Relaxed point defects in BaTb2Se4 (Pnma)

Each is one defect in a periodic cell, named by the atoms that it adds and removes. Nearby atoms may have rearranged, and its site needn't be the most stable one. Unless it was free, the lattice is the bulk crystal's, which may come from another functional.

Se in place of one Ba atom (Ba11Se49Tb24, charge -2), loosely relaxed in r2SCAN:
84
Lattice="0 -12.6279 0 -12.8228 0 0 0 0 -15.1948" pbc="T T T"
Se -4.862 -11.581 -14.774
Se -4.869 -7.325 -14.774
Se -4.846 -3.174 -14.796
Se -1.115 -11.572 -14.102
Se -1.104 -3.18 -14.052
Se -1.084 -7.347 -14.033
Tb -7.461 -3.173 -13.669
Tb -7.451 -11.575 -13.62
Tb -12.024 -9.488 -13.592
Tb -7.465 -7.34 -13.647
Tb -11.996 -5.257 -13.566
Tb -12.045 -1.049 -13.559
Ba -3.334 -9.467 -12.759
Se -10.215 -11.585 -12.726
Se -10.214 -7.383 -12.719
Ba -3.347 -5.263 -12.717
Se -10.205 -3.154 -12.715
Ba -3.339 -1.056 -12.743
Se -6.764 -9.456 -11.878
Se -6.76 -5.25 -11.877
Se -6.765 -1.068 -11.886
Se -0.333 -9.491 -10.958
Se -0.323 -5.251 -10.947
Se -0.361 -1.058 -10.934
Se -3.829 -11.586 -10.165
Ba -9.782 -9.494 -10.079
Se -3.81 -7.357 -10.143
Ba -9.744 -5.311 -10.132
Se -3.818 -3.164 -10.129
Ba -9.752 -1.059 -10.127
Tb -5.586 -9.478 -9.222
Tb -1.04 -7.363 -9.173
Tb -5.591 -5.272 -9.221
Tb -1.093 -3.182 -9.165
Tb -5.609 -1.047 -9.22
Tb -1.113 -11.574 -9.13
Se -7.531 -11.577 -8.75
Se -7.524 -7.365 -8.792
Se -7.529 -3.176 -8.786
Se -11.216 -3.266 -8.098
Se -11.291 -11.601 -8.035
Se -11.252 -7.417 -7.979
Se -1.716 -9.401 -7.433
Se -1.623 -1.102 -7.313
Se -1.666 -5.275 -7.236
Se -5.365 -9.455 -6.434
Se -5.324 -5.266 -6.405
Se -5.36 -1.06 -6.442
Tb -11.827 -1.23 -6.304
Tb -11.852 -5.32 -6.117
Tb -11.999 -9.562 -6.047
Tb -7.267 -7.392 -5.97
Tb -7.24 -3.142 -5.966
Tb -7.175 -11.561 -5.9
Se -9.111 -9.464 -5.162
Se -9.083 -1.045 -5.157
Ba -3.102 -7.556 -5.055
Se -9.097 -5.256 -5.143
Ba -3.096 -2.98 -5.08
Se -1.202 -10.983 -4.507
Se -12.534 -3.177 -4.361
Se -11.872 -11.92 -4.302
Se -12.54 -7.357 -4.314
Se -6.153 -7.369 -3.279
Se -6.137 -3.145 -3.28
Se -6.176 -11.568 -3.222
Ba -9.519 -7.372 -2.541
Se -2.664 -5.251 -2.507
Ba -9.514 -3.13 -2.539
Ba -9.35 -11.551 -2.355
Se -2.661 -1.13 -2.298
Se -2.747 -9.32 -2.099
Tb -0.867 -11.579 -1.799
Tb -0.846 -7.343 -1.654
Tb -0.829 -3.157 -1.677
Tb -5.451 -9.466 -1.491
Tb -5.403 -5.259 -1.53
Tb -5.392 -1.039 -1.52
Se -11.747 -9.486 -1.237
Se -11.716 -5.255 -1.184
Se -11.731 -1.062 -1.163
Se -8.05 -5.256 -0.391
Se -8.068 -9.434 -0.303
Se -8.025 -1.073 -0.334

Se in place of one Ba atom (Ba11Se49Tb24, charge -4), loosely relaxed in r2SCAN:
84
Lattice="0 -12.6279 0 -12.8228 0 0 0 0 -15.1948" pbc="T T T"
Se -4.806 -3.139 -14.868
Se -4.847 -11.605 -14.813
Se -4.861 -7.316 -14.818
Se -1.079 -11.594 -14.119
Se -1.026 -3.202 -14.002
Se -0.976 -7.275 -13.929
Tb -7.462 -11.584 -13.759
Tb -7.389 -3.129 -13.763
Tb -7.429 -7.362 -13.727
Tb -11.999 -9.481 -13.574
Tb -11.997 -1.042 -13.593
Tb -11.928 -5.237 -13.483
Ba -3.292 -9.448 -12.891
Ba -3.335 -5.245 -12.775
Ba -3.312 -1.064 -12.815
Se -10.19 -11.578 -12.72
Se -10.156 -7.381 -12.688
Se -10.132 -3.123 -12.709
Se -6.734 -9.476 -11.954
Se -6.737 -5.239 -11.934
Se -6.729 -1.044 -11.944
Se -0.315 -9.483 -10.921
Se -0.277 -5.255 -10.868
Se -0.311 -1.059 -10.924
Se -3.776 -11.573 -10.205
Se -3.77 -7.367 -10.181
Ba -9.736 -9.478 -10.112
Ba -9.722 -5.257 -10.111
Se -3.765 -3.156 -10.149
Ba -9.737 -1.055 -10.118
Tb -5.576 -9.481 -9.316
Tb -5.563 -5.263 -9.287
Tb -5.575 -1.038 -9.283
Tb -1.076 -11.591 -9.116
Tb -1.05 -7.371 -9.105
Tb -1.029 -3.161 -9.098
Se -7.51 -11.58 -8.818
Se -7.496 -7.355 -8.838
Se -7.494 -3.163 -8.841
Se -11.229 -11.593 -8.038
Se -11.212 -7.361 -8.029
Se -11.201 -3.171 -8.008
Se -1.602 -9.475 -7.3
Se -1.62 -1.072 -7.279
Se -1.624 -5.277 -7.204
Se -5.346 -9.482 -6.541
Se -5.266 -5.264 -6.48
Se -5.332 -1.067 -6.499
Tb -11.822 -9.498 -6.133
Tb -11.813 -5.283 -6.111
Tb -11.852 -1.039 -6.112
Tb -7.152 -7.374 -6.011
Tb -7.186 -3.159 -6.016
Tb -7.167 -11.586 -5.931
Se -9.078 -9.427 -5.289
Se -9.09 -1.09 -5.265
Se -9.034 -5.277 -5.165
Ba -3.044 -3.018 -5.035
Ba -3.028 -8.11 -4.721
Se -12.541 -11.561 -4.354
Se -12.464 -7.405 -4.311
Se -12.447 -3.176 -4.332
Se -3.67 -11.355 -3.424
Se -6.053 -3.128 -3.353
Se -6.044 -7.386 -3.334
Se -6.826 -11.513 -3.202
Ba -9.399 -7.433 -2.571
Ba -9.404 -3.099 -2.569
Ba -9.798 -11.581 -2.516
Se -2.544 -5.317 -2.531
Se -2.559 -1.466 -2.089
Tb -1.253 -11.545 -1.903
Tb -5.255 -0.776 -1.853
Tb -5.305 -9.635 -1.691
Tb -0.609 -7.246 -1.577
Tb -5.287 -5.236 -1.561
Tb -0.654 -3.274 -1.631
Se -2.563 -9.03 -1.544
Se -11.744 -9.467 -1.176
Se -11.759 -1.076 -1.188
Se -11.479 -5.253 -1.086
Se -7.953 -5.252 -0.469
Se -8.011 -9.456 -0.392
Se -7.971 -1.049 -0.445

Se in place of one Ba atom (Ba11Se49Tb24, charge -1, atomic moments summing to 0.7 μB), loosely relaxed in r2SCAN:
84
Lattice="0 -12.6279 0 -12.8228 0 0 0 0 -15.1948" pbc="T T T"
Se -4.823 -7.421 -14.853
Se -4.872 -11.594 -14.809
Se -4.834 -3.204 -14.816
Se -1.1 -11.601 -14.059
Se -1.083 -7.363 -14.066
Se -1.084 -3.191 -14.039
Tb -7.452 -7.371 -13.673
Tb -7.447 -3.192 -13.697
Tb -7.472 -11.622 -13.647
Tb -12.007 -9.492 -13.59
Tb -11.996 -5.267 -13.517
Tb -12.012 -1.071 -13.547
Se -10.208 -11.595 -12.717
Ba -3.329 -9.499 -12.735
Se -10.191 -7.387 -12.726
Ba -3.335 -5.289 -12.725
Se -10.183 -3.171 -12.722
Ba -3.336 -1.08 -12.748
Se -6.745 -9.486 -11.919
Se -6.723 -5.283 -11.921
Se -6.743 -1.092 -11.913
Se -0.318 -9.487 -10.948
Se -0.312 -5.261 -10.91
Se -0.324 -1.06 -10.922
Se -3.788 -11.596 -10.155
Ba -9.741 -9.487 -10.12
Se -3.776 -7.382 -10.129
Ba -9.729 -5.277 -10.124
Se -3.779 -3.175 -10.13
Ba -9.738 -1.067 -10.111
Tb -5.578 -9.495 -9.253
Tb -5.568 -5.278 -9.253
Tb -5.578 -1.062 -9.247
Tb -1.071 -11.58 -9.113
Tb -1.031 -7.386 -9.148
Tb -1.05 -3.147 -9.123
Se -7.506 -11.59 -8.785
Se -7.501 -7.37 -8.82
Se -7.506 -3.188 -8.814
Se -11.222 -11.592 -8.032
Se -11.198 -7.35 -8.021
Se -11.208 -3.188 -8.021
Se -1.589 -9.455 -7.322
Se -1.612 -1.062 -7.271
Se -1.633 -5.268 -7.226
Se -5.328 -9.461 -6.471
Se -5.341 -1.088 -6.466
Se -5.318 -5.265 -6.436
Tb -11.81 -9.462 -6.178
Tb -11.83 -1.095 -6.172
Tb -11.824 -5.263 -6.108
Tb -7.128 -11.583 -5.953
Tb -7.228 -7.396 -6.004
Tb -7.239 -3.151 -5.995
Se -9.062 -9.492 -5.176
Se -9.069 -5.277 -5.154
Se -9.078 -1.037 -5.174
Ba -3.073 -7.503 -5.127
Ba -3.083 -2.993 -5.082
Se -12.394 -11.58 -4.327
Se -12.511 -7.392 -4.341
Se -12.5 -3.151 -4.328
Se -2.253 -10.551 -3.93
Se -6.197 -11.61 -3.251
Se -6.122 -7.404 -3.309
Se -6.114 -3.179 -3.311
Ba -9.483 -7.388 -2.568
Ba -9.468 -3.149 -2.562
Ba -9.493 -11.591 -2.524
Se -2.619 -5.282 -2.514
Se -2.674 -1.201 -2.262
Se -2.755 -9.271 -1.966
Tb -0.881 -11.703 -1.703
Tb -0.684 -7.245 -1.669
Tb -0.815 -3.182 -1.663
Tb -5.377 -5.286 -1.559
Tb -5.623 -9.532 -1.504
Tb -5.424 -1.075 -1.526
Se -11.777 -9.5 -1.231
Se -11.722 -1.075 -1.186
Se -11.641 -5.233 -1.149
Se -8.01 -5.293 -0.418
Se -8.055 -1.086 -0.371
Se -8.15 -9.482 -0.333

Se in place of one Ba atom (Ba11Se49Tb24, charge -3, atomic moments summing to 0.6 μB), relaxed in r2SCAN:
84
Lattice="0 -12.6279 0 -12.8228 0 0 0 0 -15.1948" pbc="T T T"
Se -4.84 -11.646 -14.846
Se -4.87 -7.353 -14.796
Se -4.829 -3.196 -14.81
Se -1.085 -11.59 -14.14
Se -1.003 -7.292 -13.979
Se -1.068 -3.177 -14.028
Tb -7.453 -11.591 -13.729
Tb -7.449 -7.398 -13.725
Tb -7.441 -3.188 -13.693
Tb -12.008 -9.487 -13.599
Tb -12.007 -1.031 -13.607
Tb -11.959 -5.236 -13.502
Ba -3.305 -9.478 -12.855
Ba -3.305 -1.065 -12.771
Se -10.191 -11.58 -12.737
Se -10.178 -7.385 -12.72
Ba -3.328 -5.279 -12.739
Se -10.168 -3.136 -12.695
Se -6.74 -9.499 -11.944
Se -6.748 -5.291 -11.916
Se -6.734 -1.066 -11.933
Se -0.319 -9.495 -10.938
Se -0.295 -5.264 -10.885
Se -0.318 -1.051 -10.934
Se -3.781 -11.59 -10.187
Se -3.769 -7.389 -10.159
Ba -9.744 -9.488 -10.126
Ba -9.731 -5.28 -10.113
Se -3.77 -3.177 -10.139
Ba -9.742 -1.061 -10.115
Tb -5.577 -9.5 -9.289
Tb -5.565 -5.289 -9.273
Tb -5.576 -1.061 -9.271
Tb -1.074 -11.585 -9.103
Tb -1.034 -7.399 -9.117
Tb -1.028 -3.153 -9.113
Se -7.504 -11.597 -8.799
Se -7.5 -7.377 -8.828
Se -7.496 -3.19 -8.833
Se -11.222 -11.59 -8.041
Se -11.202 -7.372 -8.019
Se -11.2 -3.185 -8.017
Se -1.589 -9.471 -7.283
Se -1.607 -1.075 -7.278
Se -1.622 -5.287 -7.213
Se -5.34 -9.482 -6.518
Se -5.275 -5.297 -6.457
Se -5.322 -1.102 -6.489
Tb -11.816 -9.512 -6.123
Tb -11.809 -5.277 -6.114
Tb -11.833 -1.048 -6.12
Tb -7.187 -7.411 -6.007
Tb -7.204 -3.177 -6.013
Tb -7.132 -11.606 -5.936
Se -9.047 -9.479 -5.206
Se -9.047 -5.291 -5.164
Se -9.065 -1.099 -5.247
Ba -3.065 -3.022 -5.078
Ba -3.049 -7.656 -4.966
Se -12.405 -11.591 -4.336
Se -12.477 -7.397 -4.321
Se -12.486 -3.17 -4.334
Se -3.277 -10.622 -3.615
Se -6.067 -7.399 -3.324
Se -6.108 -3.223 -3.325
Se -6.485 -11.745 -3.22
Ba -9.421 -7.409 -2.554
Ba -9.466 -3.121 -2.577
Ba -9.615 -11.589 -2.533
Se -2.582 -5.258 -2.502
Se -2.681 -1.257 -2.277
Tb -1.117 -11.486 -1.924
Tb -5.288 -9.637 -1.711
Tb -0.773 -3.144 -1.656
Tb -0.608 -7.204 -1.62
Tb -5.431 -1.103 -1.564
Se -2.573 -9.038 -1.453
Tb -5.334 -5.308 -1.533
Se -11.718 -9.456 -1.213
Se -11.782 -1.018 -1.221
Se -11.57 -5.175 -1.117
Se -7.982 -9.498 -0.431
Se -7.995 -5.278 -0.436
Se -8.074 -1.107 -0.365

Se in place of one Tb atom (Ba12Se49Tb23, charge -1), relaxed in r2SCAN:
84
Lattice="0 -12.6279 0 -12.8228 0 0 0 0 -15.1948" pbc="T T T"
Se -4.652 -11.581 -15.008
Se -4.817 -7.373 -14.838
Se -4.816 -3.157 -14.838
Se -1.107 -11.575 -14.027
Se -1.104 -7.377 -14.006
Se -1.104 -3.144 -14.008
Tb -7.5 -7.375 -13.794
Tb -7.501 -3.153 -13.796
Tb -11.963 -9.53 -13.523
Tb -12.023 -5.259 -13.541
Tb -11.961 -0.988 -13.522
Se -6.24 -11.576 -12.979
Se -10.243 -11.574 -12.661
Ba -3.34 -9.492 -12.688
Se -10.202 -7.357 -12.707
Ba -3.35 -5.265 -12.724
Se -10.2 -3.166 -12.704
Ba -3.336 -1.039 -12.686
Se -6.749 -5.259 -11.958
Se -6.709 -9.318 -11.83
Se -6.698 -1.193 -11.839
Se -0.357 -9.457 -10.88
Se -0.32 -5.261 -10.881
Se -0.355 -1.065 -10.879
Ba -9.756 -9.499 -10.128
Se -3.76 -7.35 -10.067
Ba -9.742 -5.264 -10.117
Se -3.762 -3.171 -10.069
Ba -9.76 -1.024 -10.127
Se -3.752 -11.575 -10.016
Tb -5.613 -5.26 -9.318
Tb -5.533 -9.463 -9.192
Tb -5.534 -1.053 -9.191
Tb -1.008 -11.575 -9.109
Tb -1.026 -7.364 -9.113
Tb -1.028 -3.159 -9.112
Se -7.472 -11.574 -8.785
Se -7.503 -7.384 -8.799
Se -7.503 -3.133 -8.805
Se -11.208 -11.575 -7.965
Se -11.214 -7.371 -7.981
Se -11.216 -3.153 -7.981
Se -1.625 -9.468 -7.207
Se -1.625 -5.26 -7.21
Se -1.624 -1.054 -7.207
Se -5.342 -5.261 -6.496
Se -5.34 -9.47 -6.393
Se -5.338 -1.053 -6.395
Tb -11.814 -9.47 -6.065
Tb -11.823 -5.263 -6.087
Tb -11.816 -1.053 -6.064
Tb -7.259 -7.359 -5.973
Tb -7.258 -3.164 -5.976
Tb -7.288 -11.576 -5.945
Se -9.072 -5.261 -5.166
Ba -3.1 -11.576 -5.085
Se -9.07 -9.467 -5.122
Ba -3.103 -7.355 -5.1
Ba -3.103 -3.166 -5.098
Se -9.071 -1.056 -5.124
Se -12.526 -11.575 -4.304
Se -12.539 -7.361 -4.305
Se -12.538 -3.164 -4.306
Se -6.089 -7.315 -3.359
Se -6.091 -3.214 -3.357
Se -6.134 -11.579 -3.331
Se -2.682 -9.468 -2.487
Ba -9.532 -7.363 -2.525
Se -2.649 -5.261 -2.489
Ba -9.531 -3.16 -2.529
Se -2.684 -1.058 -2.486
Ba -9.451 -11.575 -2.356
Tb -0.861 -11.578 -1.652
Tb -5.506 -9.423 -1.575
Tb -0.86 -7.383 -1.628
Tb -0.858 -3.142 -1.629
Tb -5.508 -1.103 -1.574
Tb -5.381 -5.263 -1.535
Se -11.777 -9.474 -1.166
Se -11.771 -5.263 -1.165
Se -11.775 -1.051 -1.165
Se -8.047 -9.369 -0.463
Se -8.048 -1.157 -0.465
Se -8.042 -5.261 -0.441

Se in place of one Tb atom (Ba12Se49Tb23, charge -3), relaxed in r2SCAN:
84
Lattice="0 -12.6279 0 -12.8228 0 0 0 0 -15.1948" pbc="T T T"
Se -4.771 -7.377 -14.785
Se -4.767 -3.164 -14.781
Se -4.777 -11.576 -14.744
Se -1.078 -11.563 -14.058
Se -1.073 -3.14 -14.053
Se -1.079 -7.353 -14.046
Tb -7.412 -11.572 -13.651
Tb -7.402 -7.391 -13.671
Tb -7.383 -3.152 -13.655
Tb -11.994 -9.459 -13.555
Tb -11.994 -1.032 -13.557
Tb -12.001 -5.246 -13.529
Se -10.176 -11.559 -12.725
Ba -3.327 -9.459 -12.672
Se -10.174 -7.347 -12.731
Ba -3.308 -5.257 -12.683
Se -10.166 -3.144 -12.743
Ba -3.326 -1.052 -12.671
Se -6.686 -9.44 -11.925
Se -6.719 -5.267 -11.896
Se -6.695 -1.078 -11.916
Se -0.341 -9.426 -10.938
Se -0.313 -5.225 -10.904
Se -0.324 -1.027 -10.927
Se -3.79 -11.566 -10.105
Ba -9.681 -9.444 -10.098
Se -3.766 -7.352 -10.104
Ba -9.726 -5.233 -10.087
Se -3.767 -3.141 -10.097
Ba -9.687 -0.998 -10.087
Tb -5.559 -5.258 -9.253
Tb -5.622 -9.513 -9.164
Tb -5.631 -0.985 -9.162
Tb -1.075 -11.543 -9.138
Tb -1.028 -7.345 -9.123
Tb -1.024 -3.1 -9.107
Se -7.485 -11.549 -8.917
Se -7.501 -7.333 -8.769
Se -7.491 -3.173 -8.76
Se -11.302 -11.456 -8.155
Se -11.221 -7.31 -8.014
Se -11.211 -3.105 -8.029
Se -1.606 -9.435 -7.247
Se -1.562 -5.229 -7.232
Se -1.535 -0.999 -7.225
Se -5.25 -9.361 -6.439
Se -5.235 -5.33 -6.447
Se -5.236 -1.186 -6.438
Tb -11.77 -9.43 -6.091
Tb -11.733 -5.189 -6.067
Tb -11.628 -0.876 -6.106
Tb -7.193 -7.448 -5.933
Tb -7.03 -3.235 -5.95
Se -9.036 -12.17 -5.675
Ba -3.292 -11.574 -5.156
Se -9.175 -9.204 -5.092
Ba -3.06 -7.372 -5.119
Se -9.009 -5.265 -5.075
Ba -3.023 -3.144 -5.123
Se -9.224 -1.814 -5.004
Se -12.637 -11.517 -4.349
Se -12.546 -7.304 -4.326
Se -12.562 -3.111 -4.334
Se -6.07 -7.362 -3.252
Se -6.049 -11.59 -3.226
Se -6.027 -3.184 -3.237
Ba -9.369 -11.592 -2.66
Se -2.638 -9.464 -2.463
Ba -9.483 -7.367 -2.51
Se -2.616 -5.262 -2.451
Se -2.626 -1.048 -2.459
Ba -9.47 -3.25 -2.274
Tb -0.806 -11.568 -1.709
Tb -0.814 -7.388 -1.68
Tb -0.798 -3.139 -1.704
Tb -5.389 -9.528 -1.53
Tb -5.341 -5.278 -1.495
Tb -5.368 -1.008 -1.524
Se -11.707 -9.475 -1.183
Se -11.735 -5.28 -1.152
Se -11.701 -1.034 -1.184
Se -8.017 -9.479 -0.368
Se -7.997 -1.053 -0.354
Se -7.968 -5.293 -0.34

Se in place of one Tb atom (Ba12Se49Tb23, charge -2, atomic moments summing to 0.6 μB), relaxed in r2SCAN:
84
Lattice="0 -12.6279 0 -12.8228 0 0 0 0 -15.1948" pbc="T T T"
Se -4.783 -7.386 -14.768
Se -4.779 -3.162 -14.768
Se -4.784 -11.579 -14.733
Se -1.087 -11.564 -14.072
Se -1.083 -7.353 -14.055
Se -1.077 -3.144 -14.064
Tb -7.413 -7.396 -13.653
Tb -7.426 -11.579 -13.649
Tb -12.002 -9.462 -13.565
Tb -7.398 -3.149 -13.647
Tb -12.003 -1.033 -13.572
Tb -12.001 -5.247 -13.541
Se -10.19 -11.562 -12.723
Ba -3.334 -9.466 -12.668
Se -10.183 -7.354 -12.729
Ba -3.311 -5.261 -12.682
Se -10.177 -3.142 -12.739
Ba -3.332 -1.057 -12.669
Se -6.731 -9.473 -11.873
Se -6.728 -5.269 -11.888
Se -6.73 -1.062 -11.877
Se -0.361 -9.434 -10.942
Se -0.321 -5.228 -10.905
Se -0.345 -1.029 -10.935
Se -3.834 -11.575 -10.087
Ba -9.713 -9.442 -10.106
Se -3.784 -7.367 -10.09
Ba -9.732 -5.24 -10.098
Se -3.778 -3.15 -10.084
Ba -9.716 -1.019 -10.115
Tb -5.574 -5.267 -9.252
Tb -1.107 -11.548 -9.156
Tb -5.617 -9.489 -9.139
Tb -1.039 -7.345 -9.13
Tb -1.027 -3.106 -9.114
Tb -5.621 -1.041 -9.141
Se -7.543 -11.579 -8.791
Se -7.512 -7.341 -8.753
Se -7.504 -3.185 -8.738
Se -11.33 -11.468 -8.17
Se -11.228 -7.314 -8.02
Se -11.207 -3.11 -8.033
Se -1.624 -9.443 -7.246
Se -1.562 -5.232 -7.231
Se -1.544 -1.005 -7.219
Se -5.27 -9.379 -6.417
Se -5.23 -5.332 -6.441
Se -5.244 -1.2 -6.42
Tb -11.653 -0.881 -6.158
Tb -11.806 -9.415 -6.116
Tb -11.743 -5.189 -6.074
Se -8.812 -12.024 -5.86
Tb -7.174 -7.437 -5.928
Tb -7.03 -3.26 -5.933
Ba -3.293 -11.582 -5.149
Se -9.172 -9.247 -5.101
Ba -3.056 -7.378 -5.108
Se -9.011 -5.259 -5.086
Ba -3.008 -3.149 -5.114
Se -9.166 -1.608 -5.037
Se -12.509 -11.534 -4.346
Se -12.529 -7.309 -4.332
Se -12.51 -3.094 -4.341
Se -6.049 -11.591 -3.217
Se -6.075 -7.364 -3.243
Se -6.043 -3.189 -3.226
Ba -9.339 -11.576 -2.648
Se -2.622 -9.477 -2.476
Ba -9.472 -7.357 -2.491
Se -2.612 -1.042 -2.472
Se -2.613 -5.257 -2.449
Ba -9.449 -3.238 -2.334
Tb -0.781 -11.572 -1.71
Tb -0.808 -7.384 -1.682
Tb -0.781 -3.135 -1.705
Tb -5.375 -9.529 -1.52
Tb -5.342 -5.281 -1.481
Tb -5.358 -1.011 -1.515
Se -11.692 -9.472 -1.191
Se -11.722 -5.273 -1.165
Se -11.676 -1.034 -1.195
Se -8.014 -9.484 -0.365
Se -7.998 -1.054 -0.358
Se -7.979 -5.288 -0.331

Ba in place of one Se atom (Ba13Se47Tb24, charge +2, atomic moments summing to 0.9 μB), loosely relaxed in r2SCAN:
84
Lattice="0 -12.6279 0 -12.8228 0 0 0 0 -15.1948" pbc="T T T"
Se -4.386 -11.579 -14.914
Se -4.846 -7.391 -14.794
Se -4.844 -3.135 -14.794
Ba -10.175 -11.588 -14.354
Se -1.283 -7.203 -14.053
Se -1.286 -3.322 -14.057
Se -0.864 -11.577 -13.883
Tb -6.766 -11.573 -13.696
Tb -7.444 -7.363 -13.655
Tb -7.442 -3.159 -13.654
Tb -12.003 -5.262 -13.519
Tb -12.342 -9.088 -13.403
Tb -12.348 -1.439 -13.405
Se -10.206 -7.406 -12.72
Se -10.208 -3.111 -12.721
Ba -3.322 -9.427 -12.583
Ba -3.472 -5.266 -12.609
Ba -3.322 -1.1 -12.584
Se -6.726 -9.474 -11.882
Se -6.792 -5.261 -11.875
Se -6.724 -1.044 -11.884
Se -0.334 -5.262 -10.868
Se -0.359 -9.466 -10.794
Se -0.357 -1.055 -10.793
Se -3.794 -11.576 -10.059
Ba -9.777 -5.26 -10.074
Ba -9.775 -9.473 -10.037
Se -3.793 -7.363 -10.011
Se -3.795 -3.162 -10.017
Ba -9.777 -1.04 -10.035
Tb -5.595 -9.469 -9.195
Tb -5.625 -5.262 -9.204
Tb -5.596 -1.056 -9.198
Tb -1.081 -11.575 -9.021
Tb -1.046 -7.331 -9.046
Tb -1.047 -3.192 -9.048
Se -7.518 -11.575 -8.778
Se -7.533 -7.376 -8.764
Se -7.534 -3.147 -8.763
Se -11.252 -11.574 -7.948
Se -11.226 -7.368 -7.942
Se -11.226 -3.153 -7.945
Se -1.637 -9.462 -7.166
Se -1.636 -1.059 -7.166
Se -1.615 -5.26 -7.15
Se -5.332 -9.459 -6.399
Se -5.346 -5.26 -6.405
Se -5.332 -1.062 -6.401
Tb -7.211 -11.574 -5.984
Tb -11.828 -9.473 -6.048
Tb -11.783 -5.26 -6.043
Tb -11.828 -1.047 -6.048
Tb -7.263 -7.354 -5.946
Tb -7.262 -3.166 -5.945
Se -9.06 -9.463 -5.161
Se -9.059 -1.057 -5.162
Ba -3.093 -11.575 -5.074
Ba -3.111 -7.356 -5.09
Se -9.057 -5.26 -5.062
Ba -3.108 -3.165 -5.09
Se -12.484 -7.374 -4.262
Se -12.484 -3.148 -4.263
Se -12.493 -11.573 -4.224
Se -6.075 -11.577 -3.295
Se -6.119 -7.365 -3.274
Se -6.117 -3.165 -3.272
Ba -9.462 -11.573 -2.774
Se -2.59 -9.456 -2.494
Ba -9.486 -7.376 -2.465
Se -2.665 -5.265 -2.473
Ba -9.484 -3.141 -2.467
Se -2.587 -1.068 -2.5
Tb -0.821 -7.318 -1.691
Tb -0.825 -3.215 -1.695
Tb -0.856 -11.578 -1.576
Tb -5.299 -9.432 -1.589
Tb -5.296 -1.093 -1.591
Tb -5.407 -5.264 -1.482
Se -11.712 -5.261 -1.14
Se -11.718 -9.449 -1.019
Se -11.722 -1.08 -1.022
Se -7.922 -9.613 -0.322
Se -8.041 -5.26 -0.348
Se -7.915 -0.916 -0.327

Ba in place of one Se atom (Ba13Se47Tb24, charge +4), loosely relaxed in r2SCAN:
84
Lattice="0 -12.6279 0 -12.8228 0 0 0 0 -15.1948" pbc="T T T"
Se -4.75 -11.576 -14.872
Se -4.737 -7.352 -14.876
Se -4.735 -3.173 -14.877
Se -1.073 -11.575 -14.036
Se -1.07 -7.388 -13.884
Se -1.069 -3.133 -13.883
Tb -7.379 -11.575 -13.764
Tb -7.353 -7.343 -13.729
Tb -7.352 -3.179 -13.731
Tb -11.974 -9.488 -13.594
Tb -11.974 -1.032 -13.596
Tb -11.982 -5.261 -13.505
Se -10.127 -11.576 -12.8
Ba -3.346 -9.462 -12.766
Se -10.128 -7.345 -12.84
Se -10.127 -3.179 -12.844
Ba -3.345 -1.063 -12.765
Ba -3.323 -5.263 -12.678
Se -6.678 -9.472 -11.95
Se -6.678 -1.05 -11.95
Se -6.671 -5.259 -11.912
Se -0.121 -9.591 -10.773
Se -0.198 -5.257 -10.803
Se -0.122 -0.93 -10.774
Ba -9.58 -9.311 -10.437
Ba -9.578 -1.217 -10.441
Se -3.943 -11.576 -10.178
Ba -9.702 -5.263 -10.128
Se -3.71 -7.42 -10.033
Se -3.709 -3.104 -10.03
Tb -1.393 -11.575 -9.263
Tb -5.636 -9.392 -9.282
Tb -5.517 -5.262 -9.268
Tb -5.636 -1.133 -9.283
Tb -0.953 -7.39 -9.112
Tb -0.952 -3.128 -9.108
Se -7.502 -7.331 -8.8
Se -7.503 -3.193 -8.799
Se -7.747 -11.577 -8.721
Se -11.151 -7.532 -7.864
Se -11.15 -2.981 -7.857
Ba -10.639 -11.59 -7.399
Se -1.569 -5.26 -7.256
Se -1.405 -9.592 -7.188
Se -1.401 -0.926 -7.184
Se -5.302 -9.463 -6.482
Se -5.301 -1.061 -6.483
Se -5.358 -5.263 -6.449
Tb -11.739 -5.26 -6.189
Tb -7.273 -7.346 -5.966
Tb -7.272 -3.178 -5.965
Tb -7.057 -11.576 -5.866
Tb -11.987 -9.042 -5.59
Tb -11.991 -1.481 -5.574
Se -9.154 -9.56 -5.235
Se -9.154 -0.967 -5.227
Ba -3.071 -11.575 -5.091
Ba -3.144 -7.334 -5.104
Se -9.062 -5.261 -5.103
Ba -3.146 -3.19 -5.104
Se -12.384 -11.572 -4.412
Se -12.628 -7.001 -4.123
Se -12.629 -3.53 -4.119
Se -6.089 -11.577 -3.289
Se -6.145 -7.394 -3.34
Se -6.144 -3.134 -3.339
Se -2.612 -9.475 -2.558
Se -2.611 -1.048 -2.562
Se -2.707 -5.262 -2.473
Ba -9.474 -11.574 -2.441
Ba -9.503 -7.331 -2.409
Ba -9.506 -3.193 -2.41
Tb -0.837 -11.575 -1.653
Tb -5.414 -5.264 -1.583
Tb -5.357 -9.453 -1.548
Tb -0.965 -7.346 -1.501
Tb -0.966 -3.178 -1.5
Tb -5.357 -1.072 -1.548
Se -11.78 -9.443 -1.226
Se -11.781 -1.081 -1.228
Se -11.813 -5.262 -1.091
Se -7.985 -9.456 -0.409
Se -8.007 -5.261 -0.394
Se -7.985 -1.067 -0.412
